Relaxed structures: Fm-3m TaN(100) on P-3m1 MgO2H2(0001)

7 cells of TaN(100) on 8 of MgO2H2(0001), with [011] along [11-20]; the film is strained by +0.5% and −0.5% in the plane and +0.3% along its normal. The learned potential PET-MAD placed the film on the substrate, for up to three pairs of terminations. DFT then relaxed up to 6 Å on each side of the interface, with the rest of the substrate held and the rest of the film rigid, and the same atoms of each slab alone.

The interface (64 H, 32 Mg, 42 N, 64 O and 42 Ta atoms), relaxed in r2SCAN+rVV10:
244
Lattice="3.1197 0 0 0 21.6142 0 0 0 44.8" pbc="T T F"
H 1.571 0.891 6.786
H 0.011 3.593 6.786
H 1.571 6.295 6.786
H 0.011 8.996 6.786
H 1.571 11.698 6.786
H 0.011 14.4 6.786
H 1.571 17.102 6.786
H 0.011 19.804 6.786
O 1.565 0.896 7.741
O 0.005 3.598 7.741
O 1.565 6.3 7.741
O 0.005 9.002 7.741
O 1.565 11.704 7.741
O 0.005 14.405 7.741
O 1.565 17.107 7.741
O 0.005 19.809 7.741
Mg 1.564 2.698 8.764
Mg 0.005 5.399 8.764
Mg 1.564 8.101 8.764
Mg 0.005 10.803 8.764
Mg 1.565 13.505 8.764
Mg 0.005 16.206 8.764
Mg 1.564 18.908 8.764
Mg 0.005 21.61 8.764
O 0.007 1.796 9.811
O 1.567 4.498 9.811
O 0.007 7.2 9.811
O 1.566 9.902 9.811
O 0.007 12.603 9.811
O 1.567 15.305 9.811
O 0.007 18.007 9.811
O 1.567 20.709 9.811
H 0.002 1.798 10.77
H 1.562 4.5 10.77
H 0.002 7.202 10.77
H 1.562 9.903 10.77
H 0.002 12.605 10.77
H 1.562 15.307 10.77
H 0.002 18.009 10.77
H 1.562 20.71 10.77
H 1.56 0.901 11.391
H 0 3.602 11.391
H 1.56 6.304 11.391
H 0 9.006 11.391
H 1.56 11.708 11.391
H 0 14.409 11.391
H 1.56 17.111 11.391
H 0 19.813 11.391
O 1.56 0.901 12.355
O 0 3.602 12.355
O 1.56 6.304 12.355
O 0 9.006 12.355
O 1.56 11.708 12.355
O 0 14.409 12.355
O 1.56 17.111 12.355
O 0 19.813 12.355
Mg 0 0 13.393
Mg 1.56 2.702 13.393
Mg 0 5.404 13.393
Mg 1.56 8.105 13.393
Mg 0 10.807 13.393
Mg 1.56 13.509 13.393
Mg 0 16.211 13.393
Mg 1.56 18.912 13.393
O 0 1.801 14.431
O 1.56 4.503 14.431
O 0 7.205 14.431
O 1.56 9.906 14.431
O 0 12.608 14.431
O 1.56 15.31 14.431
O 0 18.012 14.431
O 1.56 20.714 14.431
H 0 1.801 15.396
H 1.56 4.503 15.396
H 0 7.205 15.396
H 1.56 9.906 15.396
H 0 12.608 15.396
H 1.56 15.31 15.396
H 0 18.012 15.396
H 1.56 20.714 15.396
H 1.56 0.901 15.964
H 0 3.602 15.964
H 1.56 6.304 15.964
H 0 9.006 15.964
H 1.56 11.708 15.964
H 0 14.409 15.964
H 1.56 17.111 15.964
H 0 19.813 15.964
O 1.56 0.901 16.929
O 0 3.602 16.929
O 1.56 6.304 16.929
O 0 9.006 16.929
O 1.56 11.708 16.929
O 0 14.409 16.929
O 1.56 17.111 16.929
O 0 19.813 16.929
Mg 0 0 17.967
Mg 1.56 2.702 17.967
Mg 0 5.404 17.967
Mg 1.56 8.105 17.967
Mg 0 10.807 17.967
Mg 1.56 13.509 17.967
Mg 0 16.211 17.967
Mg 1.56 18.912 17.967
O 0 1.801 19.005
O 1.56 4.503 19.005
O 0 7.205 19.005
O 1.56 9.906 19.005
O 0 12.608 19.005
O 1.56 15.31 19.005
O 0 18.012 19.005
O 1.56 20.714 19.005
H 3.099 1.822 19.965
H 1.579 4.517 19.965
H 3.094 7.211 19.966
H 1.581 9.902 19.966
H 3.095 12.588 19.965
H 1.576 15.278 19.965
H 3.097 18.014 19.965
H 1.583 20.739 19.965
H 1.533 0.937 20.646
H 1.52 6.289 20.605
H 0.027 9.007 20.582
H 1.523 11.724 20.618
H 1.52 17.067 20.622
H 0.029 19.855 20.561
H 0.027 3.589 20.659
H 0.019 14.402 20.661
O 0.001 9.002 21.542
O 0.003 19.836 21.523
O 1.557 0.902 21.607
O 0.005 3.569 21.619
O 1.543 6.273 21.566
O 1.542 11.732 21.578
O 3.119 14.432 21.621
O 1.536 17.116 21.582
Mg 1.551 18.924 22.529
Mg 0.009 0.005 22.61
Mg 3.113 5.406 22.633
Mg 1.552 8.102 22.6
Mg 3.108 10.799 22.616
Mg 3.099 16.216 22.642
Mg 1.556 2.706 22.669
Mg 1.556 13.504 22.658
O 3.113 7.208 23.627
O 1.542 9.891 23.617
O 3.113 1.788 23.743
O 1.553 4.513 23.689
O 0.015 12.588 23.682
O 1.506 15.318 23.726
O 0.024 18.044 23.656
O 1.571 20.688 23.653
H 2.837 7.124 24.547
H 1.795 9.951 24.546
H 2.794 18.359 24.498
H 1.905 20.407 24.513
H 2.745 1.419 24.559
H 1.853 4.283 24.578
H 2.845 12.8 24.579
H 1.823 15.665 24.571
N 2.275 0.794 26.411
N 2.293 3.886 26.434
N 2.297 6.981 26.43
N 2.302 10.069 26.425
N 2.298 13.155 26.431
N 2.31 16.248 26.417
N 2.294 19.331 26.359
Ta 0.718 2.337 26.769
Ta 0.761 5.435 26.784
Ta 0.749 8.528 26.787
Ta 0.746 11.607 26.784
Ta 0.76 14.701 26.772
Ta 0.761 17.788 26.766
Ta 0.729 20.869 26.77
Ta 2.163 0.817 28.704
Ta 2.145 3.895 28.711
Ta 2.143 6.978 28.716
Ta 2.148 10.067 28.715
Ta 2.148 13.16 28.713
Ta 2.144 16.235 28.704
Ta 2.16 19.336 28.686
N 0.592 2.355 28.93
N 0.579 5.438 28.937
N 0.581 8.521 28.936
N 0.583 11.613 28.935
N 0.58 14.696 28.932
N 0.589 17.785 28.919
N 0.597 20.884 28.92
N 2.25 0.798 30.905
N 2.25 3.886 30.912
N 2.25 6.976 30.913
N 2.25 10.067 30.914
N 2.25 13.158 30.912
N 2.249 16.248 30.906
N 2.248 19.329 30.89
Ta 0.703 2.341 31.199
Ta 0.702 5.43 31.199
Ta 0.702 8.522 31.198
Ta 0.703 11.612 31.198
Ta 0.703 14.703 31.198
Ta 0.701 17.791 31.194
Ta 0.701 20.866 31.196
Ta 1.865 0.809 33.162
Ta 1.865 3.897 33.162
Ta 1.865 6.985 33.162
Ta 1.865 10.073 33.162
Ta 1.865 13.161 33.162
Ta 1.865 16.248 33.162
Ta 1.865 19.336 33.162
N 0.297 2.354 33.365
N 0.297 5.442 33.365
N 0.297 8.53 33.365
N 0.297 11.618 33.365
N 0.297 14.705 33.365
N 0.297 17.793 33.365
N 0.297 20.881 33.365
N 1.937 0.816 35.369
N 1.937 3.904 35.369
N 1.937 6.992 35.369
N 1.937 10.079 35.369
N 1.937 13.167 35.369
N 1.937 16.255 35.369
N 1.937 19.342 35.369
Ta 0.376 2.357 35.622
Ta 0.376 5.444 35.622
Ta 0.376 8.532 35.622
Ta 0.376 11.62 35.622
Ta 0.376 14.708 35.622
Ta 0.376 17.795 35.622
Ta 0.376 20.883 35.622
Ta 1.866 0.797 37.546
Ta 1.866 3.885 37.546
Ta 1.866 6.972 37.546
Ta 1.866 10.06 37.546
Ta 1.866 13.148 37.546
Ta 1.866 16.235 37.546
Ta 1.866 19.323 37.546
N 0.308 2.344 37.906
N 0.308 5.432 37.906
N 0.308 8.52 37.906
N 0.308 11.607 37.906
N 0.308 14.695 37.906
N 0.308 17.783 37.906
N 0.308 20.871 37.906

The strained slab of Fm-3m TaN(100) alone (42 N and 42 Ta atoms), relaxed in r2SCAN+rVV10:
84
Lattice="3.1197 0 0 0 21.6142 0 0 0 25.6" pbc="T T F"
N 2.369 0.81 7.053
N 2.37 3.898 7.051
N 2.372 6.986 7.053
N 2.369 10.074 7.053
N 2.368 13.162 7.051
N 2.369 16.249 7.052
N 2.37 19.336 7.051
Ta 0.815 2.354 7.449
Ta 0.819 5.44 7.448
Ta 0.819 8.529 7.45
Ta 0.814 11.618 7.448
Ta 0.815 14.704 7.448
Ta 0.818 17.793 7.448
Ta 0.816 20.879 7.449
Ta 2.294 0.814 9.376
Ta 2.293 3.902 9.376
Ta 2.291 6.99 9.377
Ta 2.293 10.077 9.377
Ta 2.294 13.164 9.376
Ta 2.293 16.253 9.376
Ta 2.293 19.341 9.376
N 0.734 2.359 9.589
N 0.732 5.445 9.588
N 0.733 8.534 9.59
N 0.734 11.621 9.589
N 0.735 14.708 9.588
N 0.734 17.798 9.588
N 0.734 20.883 9.589
N 2.404 0.813 11.572
N 2.404 3.901 11.57
N 2.404 6.989 11.571
N 2.404 10.077 11.571
N 2.404 13.165 11.57
N 2.404 16.253 11.571
N 2.404 19.34 11.57
Ta 0.855 2.357 11.863
Ta 0.855 5.445 11.862
Ta 0.855 8.533 11.862
Ta 0.855 11.621 11.863
Ta 0.855 14.709 11.863
Ta 0.855 17.796 11.862
Ta 0.855 20.884 11.863
Ta 2.03 0.815 13.825
Ta 2.03 3.903 13.825
Ta 2.03 6.99 13.825
Ta 2.03 10.078 13.825
Ta 2.03 13.166 13.825
Ta 2.03 16.254 13.825
Ta 2.03 19.341 13.825
N 0.462 2.36 14.029
N 0.462 5.448 14.029
N 0.462 8.536 14.029
N 0.462 11.623 14.029
N 0.462 14.711 14.029
N 0.462 17.799 14.029
N 0.462 20.886 14.029
N 2.102 0.822 16.033
N 2.102 3.909 16.033
N 2.102 6.997 16.033
N 2.102 10.085 16.033
N 2.102 13.172 16.033
N 2.102 16.26 16.033
N 2.102 19.348 16.033
Ta 0.54 2.362 16.285
Ta 0.54 5.45 16.285
Ta 0.54 8.538 16.285
Ta 0.54 11.625 16.285
Ta 0.54 14.713 16.285
Ta 0.54 17.801 16.285
Ta 0.54 20.889 16.285
Ta 2.031 0.802 18.209
Ta 2.031 3.89 18.209
Ta 2.031 6.978 18.209
Ta 2.031 10.066 18.209
Ta 2.031 13.153 18.209
Ta 2.031 16.241 18.209
Ta 2.031 19.329 18.209
N 0.473 2.35 18.569
N 0.473 5.437 18.569
N 0.473 8.525 18.569
N 0.473 11.613 18.569
N 0.473 14.701 18.569
N 0.473 17.788 18.569
N 0.473 20.876 18.569
